Relaxed structures from a DFT study of a Si dangling bond (backed by two Si and one O) near the interface of Hf0.5Zr0.5O2/SiO2 on Si(001)

They can include metastable forms and reference structures, such as a clean host or a free molecule. Learned potentials proposed many of the starting structures, and made any amorphous part.

A periodic cell (H3Hf17O130Si122Zr16, charge +1), relaxed in r2SCAN:
288
Lattice="10.8885 0 0 0 10.8885 0 1.0861 -0.355 38.0228" pbc="T T T"
O 2.845 2.743 0.157
O 8.31 8.127 0.215
Si 4.026 3.867 0.283
Si 9.456 9.28 0.259
Si 1.582 1.744 0.412
Si 2.002 7.059 0.373
Si 4.101 9.403 0.419
Si 7.198 6.978 0.495
Si 7.507 1.811 0.562
Si 9.178 3.593 0.602
Si 0.238 8.159 1.539
Si 2.82 0.066 1.614
Si 5.669 2.793 1.65
Si 8.48 0.033 1.712
Si 3.025 5.475 1.722
Si 5.629 8.206 1.743
Si 8.305 5.395 1.802
Si 0.094 2.777 1.855
Si 4.266 1.391 2.976
Si 9.782 6.808 2.999
Si 1.523 9.542 2.998
Si 7.029 9.586 3.046
Si 1.555 4.172 3.072
Si 4.336 6.817 3.13
Si 9.776 1.307 3.196
Si 6.92 4.113 3.16
Si 5.623 0.04 4.386
Si 8.34 2.716 4.443
Si 2.923 2.752 4.378
Si 0.21 5.504 4.448
Si 2.906 8.203 4.388
Si 8.399 8.179 4.37
Si 0.25 -0.041 4.494
Si 5.639 5.479 4.536
Si 1.599 1.385 5.79
Si 6.973 1.374 5.791
Si 4.245 4.093 5.807
Si 9.724 4.102 5.777
Si 7.052 6.848 5.806
Si 1.565 6.863 5.794
Si 9.728 9.51 5.8
Si 4.278 9.555 5.767
Si 8.354 0.006 7.123
Si 0.203 2.739 7.134
Si 5.628 2.743 7.148
Si 2.906 5.483 7.145
Si 5.655 8.202 7.14
Si 2.943 0.032 7.164
Si 8.384 5.459 7.166
Si 11.087 8.177 7.176
Si 4.301 1.393 8.533
Si 9.707 1.374 8.486
Si 1.546 4.127 8.496
Si 6.992 4.095 8.511
Si 4.293 6.822 8.503
Si 9.736 6.815 8.541
Si 1.562 9.553 8.516
Si 7.017 9.555 8.513
Si 2.935 2.801 9.843
Si 5.681 0.035 9.874
Si 11.045 0.005 9.855
Si 8.336 2.713 9.867
Si 5.645 5.457 9.883
Si 11.085 5.453 9.896
Si 2.946 8.195 9.865
Si 8.361 8.179 9.883
Si 1.555 1.408 11.111
Si 9.675 4.091 11.217
Si 1.575 6.832 11.222
Si 4.346 9.547 11.209
Si 7.01 1.366 11.299
Si 4.293 4.118 11.28
Si 6.99 6.831 11.252
Si 9.693 9.54 11.271
Si 2.956 0.09 12.418
Si 11.026 2.668 12.49
Si 8.316 5.433 12.618
Si 2.967 5.558 12.62
Si 11.123 8.2 12.585
Si 8.309 -0.05 12.698
Si 5.642 2.735 12.657
Si 5.672 8.2 12.651
Si 1.591 4.05 13.764
Si 1.662 9.628 13.78
Si 4.269 1.309 13.943
Si 9.753 1.291 13.952
Si 9.689 6.916 13.955
Si 6.94 4.114 14.062
Si 4.248 6.95 14.073
Si 6.977 9.502 14.185
Si 10.718 5.059 14.814
Si 2.641 2.489 15.126
Si 0.539 0.187 15.206
Si 8.595 2.867 15.19
Si 3.268 8.791 15.257
Si 5.08 10.421 15.281
Si 5.814 5.786 15.354
Si 8.191 7.885 15.52
O 1.532 1.413 15.641
O 9.737 4.037 15.585
O 7.056 6.756 15.797
O 3.107 3.303 16.44
O 8.124 2.136 16.559
O 11.196 10.258 16.603
H 5.357 -0.024 16.677
O 2.481 8.659 16.714
O 5.052 5.474 16.753
O 8.905 8.14 16.97
Si 1.292 9.384 17.582
O 6.468 3.626 17.83
O 10.103 5.945 17.853
Si 7.826 2.765 18.034
Si 2.594 3.395 17.982
O 1.069 4.009 17.999
Si 5.294 4.697 18.149
Si 9.801 7.515 18.194
O 11.228 8.268 18.252
O 9.215 3.536 18.426
O 2.658 1.924 18.608
Si 10.509 4.536 18.594
O 3.814 4.239 18.661
O 1.99 10.286 18.718
O 7.388 1.621 19.053
O 5.939 5.608 19.311
Si 2.071 0.778 19.577
O 9.014 7.689 19.617
O 11.451 1.273 19.924
O 6.63 10.138 19.996
O 10.723 4.808 20.155
Si 7.506 0.6 20.297
O 9.106 0.3 20.405
Si 6.393 5.245 20.832
O 2.944 0.605 20.912
Si 10.359 1.051 21.073
O 7.85 4.602 21.065
Si 9.226 8.025 21.208
Hf 6.001 8.857 21.349
O 5.312 4.192 21.465
O 6.381 6.722 21.516
O 10.429 8.981 21.484
O 7.092 1.239 21.706
O 3.286 5.78 21.694
Zr 9.754 4.512 21.82
O 10.025 2.453 21.885
O 4.149 8.268 21.906
O 7.894 8.634 22.02
O 9.367 6.643 22.096
O 2.886 3.162 22.196
Si 3.919 4.389 22.233
O 1.558 7.691 22.177
O 10.962 0.294 22.374
Si 3.033 7.204 22.403
O 5.394 10.323 22.616
Hf 3.175 1.067 22.832
Zr 0.683 9.239 23.125
O 11.327 4.82 23.151
O 2.566 9.991 23.304
Zr 7.608 6.683 23.363
Hf 6.59 0.883 23.6
O 4.916 1.987 23.63
O 1.591 1.833 23.743
O 6.481 5.056 23.842
O 3.857 4.624 23.888
O 8.88 4.896 23.94
Hf 10.434 1.565 23.988
O 8.42 1.998 24.036
O 3.355 7.225 24.076
O 5.89 7.656 24.072
Hf 1.864 3.844 24.204
Zr 4.432 9.228 24.169
O 11.486 7.849 24.702
Zr 10.445 6.037 24.78
O 8.745 7.487 24.833
O 10.634 10.653 24.794
O 6.252 10.174 24.934
Hf 5.05 5.962 25.018
O 3.717 0.353 25.094
Zr 7.529 3.648 25.058
O 11.001 3.106 25.29
O 1.412 5.491 25.494
O 6.595 1.704 25.598
Zr 4.555 2.24 25.808
O 2.707 3.031 25.94
O 5.6 4.059 25.954
Hf 2.156 7.334 26.059
O 3.715 8.78 26.082
O 6.72 6.293 26.351
O 3.779 6.063 26.555
O 8.63 9.761 26.587
O 9.798 6.006 26.657
Zr 6.824 -0.244 26.825
Hf 8.312 7.599 26.842
Hf 10.531 10.456 26.84
O 1.463 0.803 26.914
O 1.268 9.133 26.923
O 8.007 3.763 26.963
Zr 3.024 10.486 26.966
O 9.937 1.489 27.103
Hf 0.924 2.74 27.199
O 4.723 0.874 27.401
O 6.525 8.793 27.627
Zr 6.5 4.936 27.935
O 1.887 6.876 28.096
O 9.96 7.93 28.11
O 7.296 1.141 28.251
O 10.397 3.936 28.264
O 4.909 3.632 28.447
O 2.248 3.761 28.385
Hf 8.883 2.519 28.46
Zr 3.35 5.477 28.548
O 8.025 6.186 28.602
Hf 9.957 5.871 28.829
O 5.211 6.397 28.916
O 2.771 9.711 28.947
O 10.608 10.346 28.932
Zr 11.711 8.524 29.056
Zr 5.615 1.883 29.271
O 0.902 1.875 29.427
O 7.292 3.479 29.47
Hf 5.776 8.326 29.463
O 5.413 10.464 29.714
O 3.73 1.501 29.957
O 11.074 6.937 30.205
Hf 2.347 2.956 30.279
O 9.249 1.89 30.354
O 2.912 5.091 30.445
O 7.379 8.195 30.462
Hf 3.611 10.36 30.59
Zr 10.881 0.497 30.67
O 9.539 4.69 30.805
O 4.413 8.469 30.971
O 0.904 9.371 30.978
O 5.831 2.529 31.326
Zr 7.912 3.263 31.488
O 1.97 0.874 31.682
O 1.038 3.694 31.718
Si 10.568 4.519 32.029
Si 7.706 8.421 32.027
O 3.483 3.365 32.16
O 7.074 4.972 32.16
Hf 11.159 7.873 32.227
O 2.392 7.223 32.339
O 9.169 7.867 32.298
O 9.875 0.126 32.391
O 7.458 9.974 32.381
Si 4.824 2.608 32.606
Zr 2.508 5.186 32.552
O 7.784 1.723 32.729
O 11.216 5.824 32.713
O 3.216 9.848 32.772
O 6.499 7.621 32.863
Si 8.393 0.261 33.016
O 4.276 1.123 32.996
O 4.729 5.963 33.047
Hf 4.057 7.966 33.036
Si 2.759 0.487 33.073
O 9.755 3.608 33.142
Si 6.376 5.967 33.19
O 5.431 3.338 33.935
O 11.2 8.727 34.02
O 1.932 0.788 34.395
O 2.425 5.224 34.518
O 8.233 0.073 34.639
O 7.185 5.85 34.603
Si 9.978 3.451 34.8
O 3.408 7.643 34.902
O 11.501 2.893 35.15
O 8.786 2.521 35.337
O 9.258 7.479 35.34
O 3.477 2.561 35.424
O 9.637 4.922 35.368
Si 10.753 8.155 35.449
Si 1.95 1.967 35.518
Si 5.103 2.82 35.46
Si 2.439 6.485 35.532
Si 7.8 1.261 35.643
O 6.189 1.596 35.621
Si 8.487 6.07 35.559
O 11.822 7.006 35.843
O 5.428 3.83 36.707
O 10.796 9.246 36.689
O 1.856 1.284 36.991
O 2.877 5.911 36.994
O 8.151 0.804 37.147
O 7.871 6.003 37.066
H 5.839 9.621 37.235
H 10.757 3.668 37.301
O 4.103 7.913 37.974

A periodic cell (H3Hf17O130Si122Zr16, charge +1), relaxed in HSE06:
288
Lattice="10.8885 0 0 0 10.8885 0 1.0861 -0.355 38.0228" pbc="T T T"
O 2.854 2.723 0.187
O 8.32 8.114 0.245
Si 4.032 3.846 0.298
Si 9.466 9.263 0.274
Si 1.592 1.725 0.427
Si 2.009 7.052 0.379
Si 4.107 9.394 0.443
Si 7.205 6.968 0.509
Si 7.51 1.797 0.582
Si 9.176 3.573 0.631
Si 2.825 0.053 1.636
Si 0.245 8.143 1.553
Si 8.484 0.015 1.722
Si 5.673 2.778 1.668
Si 3.026 5.46 1.725
Si 8.306 5.382 1.818
Si 5.634 8.19 1.757
Si 0.1 2.758 1.866
Si 4.27 1.379 2.992
Si 9.787 6.794 3.009
Si 1.526 9.528 3.011
Si 1.559 4.159 3.078
Si 4.339 6.799 3.137
Si 7.034 9.572 3.057
Si 9.779 1.29 3.203
Si 6.921 4.101 3.173
Si 5.628 0.025 4.394
Si 2.925 2.741 4.385
Si 8.344 2.702 4.447
Si 2.91 8.187 4.393
Si 8.404 8.165 4.377
Si 0.213 5.489 4.452
Si 5.638 5.464 4.545
Si 0.252 10.832 4.503
Si 1.601 1.372 5.792
Si 6.977 1.361 5.794
Si 4.245 4.08 5.814
Si 9.727 4.088 5.778
Si 1.568 6.848 5.795
Si 7.055 6.835 5.809
Si 4.281 9.541 5.77
Si 9.73 9.496 5.806
Si 8.357 -0.006 7.123
Si 0.205 2.726 7.134
Si 5.631 2.729 7.149
Si 2.907 5.472 7.147
Si 5.658 8.189 7.141
Si 2.946 0.019 7.163
Si 8.387 5.445 7.166
Si 11.091 8.162 7.176
Si 4.304 1.379 8.531
Si 9.71 1.362 8.483
Si 1.548 4.114 8.492
Si 6.994 4.082 8.508
Si 4.296 6.81 8.502
Si 9.738 6.801 8.538
Si 1.566 9.539 8.512
Si 7.02 9.543 8.51
Si 11.049 -0.009 9.846
Si 2.938 2.789 9.837
Si 5.684 0.022 9.87
Si 8.338 2.701 9.861
Si 5.648 5.445 9.876
Si 11.089 5.44 9.891
Si 2.95 8.185 9.86
Si 8.364 8.167 9.877
Si 1.558 1.394 11.098
Si 9.679 4.079 11.207
Si 1.579 6.821 11.213
Si 6.991 6.819 11.241
Si 4.351 9.535 11.205
Si 7.012 1.353 11.292
Si 4.297 4.107 11.271
Si 9.696 9.529 11.26
Si 2.961 0.081 12.408
Si 11.03 2.653 12.472
Si 5.645 2.724 12.646
Si 8.32 5.425 12.602
Si 2.975 5.55 12.608
Si 5.677 8.185 12.644
Si 11.127 8.191 12.569
Si 8.312 -0.063 12.686
Si 1.6 4.033 13.735
Si 1.667 9.617 13.764
Si 4.27 1.3 13.933
Si 9.756 1.28 13.936
Si 9.686 6.913 13.937
Si 6.946 4.106 14.044
Si 4.255 6.937 14.067
Si 6.984 9.486 14.17
Si 10.71 5.04 14.758
Si 2.639 2.483 15.113
Si 0.544 0.177 15.185
Si 8.598 2.86 15.171
Si 3.275 8.785 15.238
Si 5.827 5.774 15.346
Si 5.087 10.407 15.256
O 9.742 4.03 15.547
Si 8.198 7.875 15.515
O 1.53 1.407 15.608
O 7.064 6.748 15.776
O 3.08 3.303 16.429
O 8.131 2.137 16.544
O 11.209 10.254 16.583
H 5.367 -0.045 16.652
O 5.083 5.451 16.749
O 2.495 8.667 16.699
O 8.91 8.122 16.966
Si 1.304 9.386 17.565
O 6.468 3.591 17.84
O 10.115 5.948 17.875
Si 7.839 2.75 18.024
Si 2.589 3.396 17.976
O 1.072 4.02 18.018
Si 5.307 4.674 18.147
Si 9.814 7.518 18.195
O 11.24 8.271 18.231
O 9.217 3.539 18.406
O 2.644 1.926 18.602
O 3.821 4.227 18.643
Si 10.508 4.534 18.605
O 1.994 10.289 18.704
O 7.431 1.596 19.041
O 5.949 5.576 19.316
Si 2.067 0.777 19.569
O 9.045 7.707 19.624
O 11.446 1.256 19.925
O 6.638 10.133 19.999
O 10.695 4.779 20.171
Si 7.514 0.592 20.3
O 9.109 0.288 20.439
Si 6.388 5.23 20.844
O 2.94 0.614 20.903
Si 10.368 1.044 21.086
O 7.837 4.586 21.099
Si 9.226 8.011 21.223
Hf 6.004 8.845 21.343
O 5.296 4.195 21.477
O 6.375 6.708 21.52
O 10.413 8.965 21.551
O 7.082 1.237 21.699
O 3.274 5.788 21.713
Zr 9.74 4.5 21.837
O 10.031 2.443 21.899
O 4.158 8.267 21.913
O 7.886 8.606 22.02
O 9.35 6.62 22.094
O 2.877 3.176 22.212
Si 3.908 4.399 22.248
O 1.57 7.713 22.188
O 10.983 0.292 22.381
Si 3.038 7.216 22.416
O 5.426 10.294 22.631
Hf 3.156 1.071 22.827
Zr 0.698 9.246 23.145
O 11.298 4.811 23.169
O 2.585 9.993 23.308
Zr 7.599 6.672 23.366
Hf 6.591 0.883 23.596
O 4.901 1.964 23.624
O 1.586 1.844 23.743
O 3.854 4.631 23.898
O 6.481 5.056 23.865
Hf 10.437 1.572 23.992
O 8.416 2.009 24.044
O 8.869 4.9 23.955
O 3.36 7.239 24.085
O 5.891 7.647 24.085
Hf 1.856 3.852 24.22
Zr 4.442 9.229 24.179
O 11.477 7.854 24.704
O 10.639 -0.227 24.799
Zr 10.435 6.046 24.78
O 8.734 7.471 24.83
Hf 5.051 5.958 25.039
O 6.24 10.188 24.954
O 3.711 0.353 25.11
Zr 7.516 3.649 25.072
O 11.012 3.095 25.304
O 1.397 5.506 25.486
O 6.585 1.717 25.581
Zr 4.549 2.225 25.785
O 2.712 3.031 25.94
O 5.594 4.053 25.972
Hf 2.155 7.341 26.065
O 3.707 8.794 26.079
O 6.713 6.292 26.373
O 3.767 6.07 26.564
O 8.629 9.771 26.588
O 9.8 6.017 26.655
Zr 6.832 -0.239 26.83
Hf 8.313 7.599 26.844
Hf 10.539 10.462 26.845
O 1.471 0.8 26.923
O 1.274 9.139 26.931
O 7.995 3.77 26.968
Zr 3.026 10.491 26.973
O 9.947 1.491 27.119
Hf 0.934 2.737 27.214
O 4.716 0.901 27.396
O 6.537 8.812 27.631
Zr 6.506 4.942 27.949
O 1.9 6.89 28.104
O 9.97 7.932 28.105
O 7.281 1.159 28.241
O 10.396 3.94 28.264
O 2.256 3.776 28.388
Hf 8.881 2.525 28.46
O 4.923 3.666 28.495
Zr 3.358 5.489 28.556
O 8.032 6.189 28.6
Hf 9.965 5.88 28.823
O 5.211 6.411 28.911
O 2.775 9.72 28.949
O 10.622 10.345 28.933
Zr 11.715 8.529 29.054
Zr 5.614 1.902 29.27
O 0.919 1.881 29.438
O 7.302 3.482 29.48
Hf 5.785 8.34 29.466
O 5.411 10.471 29.697
O 3.746 1.514 29.965
O 11.076 6.949 30.196
O 9.258 1.885 30.343
Hf 2.362 2.972 30.281
O 2.909 5.104 30.443
O 7.386 8.218 30.467
Hf 3.62 10.372 30.59
Zr 10.89 0.5 30.66
O 9.556 4.671 30.828
O 4.43 8.489 30.977
O 0.904 9.372 30.968
O 5.853 2.519 31.332
Zr 7.927 3.262 31.487
O 1.976 0.866 31.681
O 1.067 3.701 31.732
Si 10.592 4.513 32.045
Si 7.727 8.43 32.027
O 3.513 3.39 32.145
O 7.094 4.955 32.183
Hf 11.174 7.876 32.225
O 2.415 7.225 32.343
O 9.188 7.875 32.286
O 9.893 0.131 32.374
O 7.482 9.978 32.396
Zr 2.526 5.197 32.549
Si 4.837 2.612 32.603
O 7.822 1.731 32.722
O 11.244 5.828 32.701
O 3.232 9.856 32.772
O 6.53 7.619 32.861
Si 8.421 0.269 33.015
O 4.272 1.135 32.987
O 4.758 5.978 33.05
Hf 4.077 7.971 33.039
Si 2.764 0.489 33.073
O 9.798 3.609 33.17
Si 6.402 5.97 33.197
O 5.432 3.326 33.944
O 11.201 8.718 34.025
O 1.941 0.792 34.396
O 2.452 5.242 34.507
O 8.265 0.085 34.637
O 7.207 5.859 34.612
Si 10.006 3.448 34.824
O 3.435 7.653 34.904
O 11.527 2.89 35.185
O 3.497 2.538 35.441
O 8.817 2.514 35.351
O 9.648 4.913 35.392
O 9.281 7.467 35.357
Si 1.969 1.952 35.535
Si 5.119 2.802 35.468
Si 2.468 6.494 35.528
Si 10.771 8.148 35.458
Si 7.827 1.26 35.65
O 6.217 1.59 35.615
Si 8.503 6.066 35.575
O 11.852 7.011 35.84
O 5.438 3.798 36.724
O 10.808 9.227 36.707
O 1.88 1.26 37.002
O 2.897 5.92 36.992
O 7.882 6.003 37.077
O 8.162 0.808 37.157
H 10.744 3.643 37.326
H 5.843 9.615 37.26
O 4.105 7.912 38.002

A periodic cell (H3Hf17O130Si122Zr16, net moment 1 μB), relaxed in HSE06:
288
Lattice="10.8885 0 0 0 10.8885 0 1.0861 -0.355 38.0228" pbc="T T T"
O 2.854 2.72 0.167
O 8.32 8.11 0.224
Si 4.031 3.844 0.299
Si 9.463 9.262 0.274
Si 1.595 1.722 0.428
Si 2.007 7.052 0.383
Si 4.105 9.39 0.442
Si 7.204 6.969 0.509
Si 7.507 1.795 0.586
Si 9.175 3.57 0.631
Si 2.826 0.051 1.635
Si 0.243 8.143 1.554
Si 8.482 0.012 1.723
Si 5.67 2.776 1.67
Si 3.025 5.458 1.725
Si 8.305 5.382 1.814
Si 5.634 8.189 1.757
Si 0.101 2.755 1.863
Si 4.269 1.377 2.993
Si 9.784 6.792 3.008
Si 1.526 9.527 3.011
Si 1.558 4.155 3.078
Si 4.339 6.797 3.137
Si 7.033 9.569 3.058
Si 9.78 1.288 3.202
Si 6.921 4.101 3.171
Si 5.628 0.024 4.394
Si 2.925 2.739 4.387
Si 8.346 2.702 4.446
Si 0.211 5.486 4.448
Si 2.91 8.185 4.394
Si 8.403 8.164 4.379
Si 5.64 5.464 4.546
Si 0.252 10.833 4.504
Si 1.602 1.371 5.796
Si 6.978 1.361 5.791
Si 4.246 4.08 5.814
Si 9.728 4.088 5.781
Si 1.564 6.843 5.79
Si 7.055 6.834 5.813
Si 4.281 9.54 5.771
Si 9.731 9.496 5.806
Si 8.358 -0.004 7.122
Si 0.208 2.727 7.138
Si 5.633 2.728 7.148
Si 2.903 5.471 7.143
Si 5.658 8.189 7.144
Si 2.947 0.017 7.166
Si 8.388 5.446 7.17
Si 11.09 8.157 7.172
Si 4.307 1.379 8.531
Si 9.711 1.361 8.485
Si 1.553 4.115 8.498
Si 6.995 4.082 8.508
Si 4.288 6.809 8.497
Si 9.74 6.804 8.544
Si 1.565 9.53 8.507
Si 7.023 9.545 8.511
Si 11.05 -0.02 9.838
Si 2.944 2.784 9.842
Si 5.689 0.025 9.872
Si 8.347 2.71 9.863
Si 5.638 5.445 9.867
Si 11.093 5.442 9.895
Si 2.946 8.18 9.862
Si 8.361 8.172 9.883
Si 1.551 1.385 11.085
Si 9.682 4.088 11.213
Si 1.58 6.822 11.226
Si 6.98 6.813 11.229
Si 4.349 9.535 11.201
Si 7.022 1.36 11.29
Si 4.3 4.108 11.277
Si 9.701 9.531 11.27
Si 2.961 0.086 12.4
Si 11.059 2.666 12.457
Si 2.958 5.524 12.618
Si 8.332 5.463 12.588
Si 5.676 8.184 12.634
Si 11.107 8.175 12.586
Si 8.324 -0.044 12.693
Si 5.663 2.731 12.651
Si 1.529 4.06 13.744
Si 1.666 9.611 13.75
Si 4.273 1.31 13.924
Si 9.774 1.316 13.929
Si 9.726 6.826 13.943
Si 6.99 4.122 14.027
Si 4.253 6.928 14.055
Si 6.998 9.481 14.155
Si 2.63 2.518 15.071
Si 10.897 5.176 15.087
Si 0.558 0.192 15.165
Si 8.682 2.94 15.179
Si 3.281 8.784 15.22
Si 5.094 10.405 15.231
Si 5.849 5.776 15.322
Si 8.238 7.856 15.47
O 1.559 1.404 15.597
O 9.791 4.069 15.636
O 7.064 6.769 15.766
O 3.076 3.309 16.417
O 8.148 2.182 16.525
H 5.37 -0.051 16.63
O 11.214 10.266 16.571
O 5.118 5.428 16.735
O 2.505 8.677 16.692
O 8.913 8.112 16.955
Si 1.302 9.386 17.541
O 6.475 3.573 17.902
Si 7.857 2.741 18.014
Si 2.593 3.397 17.956
O 10.082 5.945 17.952
O 1.075 4.009 18.052
Si 5.313 4.668 18.136
Si 9.808 7.528 18.187
O 11.238 8.277 18.225
O 9.224 3.515 18.466
O 2.655 1.927 18.596
O 3.825 4.226 18.636
Si 10.51 4.522 18.62
O 1.983 10.284 18.702
O 7.465 1.552 19.008
O 5.936 5.585 19.317
Si 2.064 0.778 19.544
O 9.041 7.745 19.629
O 11.445 1.263 19.918
O 6.647 10.121 20.001
O 10.713 4.759 20.197
Si 7.523 0.584 20.286
O 9.113 0.274 20.473
Si 6.377 5.225 20.834
O 2.931 0.617 20.89
Si 10.379 1.042 21.084
O 7.827 4.589 21.114
Si 9.218 8.012 21.224
Hf 6.002 8.831 21.327
O 5.288 4.19 21.479
O 6.36 6.699 21.527
O 10.392 8.969 21.593
O 7.07 1.243 21.679
O 3.267 5.789 21.717
Zr 9.734 4.496 21.828
O 10.033 2.434 21.912
O 4.157 8.267 21.937
O 7.871 8.594 22.03
O 9.344 6.616 22.094
O 2.862 3.179 22.21
Si 3.9 4.397 22.243
O 1.566 7.716 22.196
O 11.02 0.299 22.376
Si 3.031 7.215 22.423
O 5.437 10.281 22.622
Hf 3.139 1.071 22.802
O 11.289 4.811 23.179
Zr 0.698 9.251 23.152
O 2.591 9.997 23.311
Zr 7.592 6.66 23.359
Hf 6.586 0.881 23.572
O 4.888 1.95 23.61
O 1.589 1.847 23.755
O 3.85 4.623 23.898
O 6.473 5.045 23.871
Hf 10.437 1.576 23.981
O 8.412 2.005 24.041
O 8.861 4.899 23.968
O 3.352 7.231 24.093
O 5.886 7.635 24.098
Hf 1.851 3.853 24.219
Zr 4.446 9.224 24.17
O 11.473 7.855 24.713
O 10.634 -0.225 24.794
Zr 10.43 6.047 24.777
O 8.726 7.467 24.829
O 6.24 10.187 24.945
Hf 5.045 5.951 25.041
O 3.711 0.348 25.124
Zr 7.513 3.645 25.071
O 11.006 3.091 25.305
O 1.39 5.504 25.492
O 6.576 1.714 25.569
Zr 4.54 2.219 25.77
O 2.708 3.032 25.944
O 5.589 4.047 25.982
Hf 2.152 7.34 26.065
O 3.704 8.791 26.078
O 6.706 6.291 26.379
O 3.762 6.064 26.567
O 8.628 9.771 26.584
O 9.793 6.018 26.655
Zr 6.833 -0.234 26.815
Hf 8.309 7.597 26.838
Hf 10.538 10.461 26.84
O 1.468 0.798 26.925
O 1.273 9.14 26.933
O 7.99 3.767 26.97
Zr 3.028 10.489 26.97
O 9.944 1.488 27.121
Hf 0.932 2.736 27.21
O 4.713 0.911 27.398
O 6.53 8.821 27.627
Zr 6.502 4.942 27.95
O 1.898 6.892 28.106
O 9.966 7.933 28.103
O 7.276 1.161 28.235
O 10.393 3.939 28.263
O 2.25 3.779 28.389
Hf 8.878 2.525 28.458
O 4.916 3.678 28.512
Zr 3.356 5.489 28.558
O 8.029 6.188 28.603
Hf 9.962 5.88 28.818
O 5.207 6.418 28.913
O 10.618 10.345 28.931
O 2.773 9.719 28.952
Zr 11.711 8.529 29.052
Zr 5.609 1.902 29.266
O 0.916 1.881 29.439
O 7.299 3.479 29.48
Hf 5.78 8.347 29.462
O 5.408 10.477 29.701
O 3.741 1.515 29.963
O 11.071 6.948 30.193
O 9.254 1.883 30.341
Hf 2.359 2.974 30.279
O 2.903 5.105 30.444
O 7.382 8.223 30.462
Hf 3.616 10.374 30.591
Zr 10.886 0.499 30.657
O 9.553 4.668 30.827
O 4.429 8.492 30.976
O 0.897 9.371 30.967
O 5.849 2.518 31.33
Zr 7.923 3.26 31.486
O 1.972 0.863 31.679
O 1.063 3.698 31.732
Si 10.588 4.51 32.045
Si 7.723 8.429 32.023
O 3.509 3.389 32.144
O 7.088 4.955 32.177
Hf 11.17 7.875 32.225
O 2.411 7.224 32.34
O 9.183 7.872 32.279
O 9.889 0.13 32.372
O 7.479 9.976 32.396
Si 4.833 2.611 32.602
Zr 2.522 5.195 32.551
O 7.817 1.727 32.717
O 11.241 5.826 32.698
O 3.227 9.854 32.772
O 6.526 7.618 32.856
Si 8.417 0.268 33.015
O 4.268 1.132 32.98
O 4.755 5.977 33.047
Hf 4.073 7.97 33.037
Si 2.759 0.487 33.072
O 9.793 3.607 33.169
Si 6.399 5.969 33.194
O 5.43 3.325 33.941
O 11.194 8.721 34.02
O 1.936 0.791 34.392
O 2.451 5.243 34.505
O 8.262 0.085 34.636
O 7.205 5.859 34.605
Si 10.003 3.447 34.825
O 3.431 7.652 34.899
O 11.524 2.889 35.178
O 8.811 2.513 35.344
O 9.276 7.467 35.345
O 3.493 2.538 35.429
O 9.644 4.915 35.386
Si 1.966 1.951 35.536
Si 5.116 2.802 35.468
Si 2.464 6.494 35.531
Si 10.765 8.15 35.456
O 6.213 1.588 35.608
Si 8.5 6.067 35.575
Si 7.823 1.259 35.652
O 11.846 7.009 35.826
O 5.438 3.799 36.719
O 10.807 9.227 36.702
O 1.881 1.257 36.997
O 2.891 5.921 36.99
O 7.876 6.005 37.072
O 8.16 0.808 37.155
H 10.734 3.632 37.32
H 5.839 9.608 37.255
O 4.105 7.907 37.992
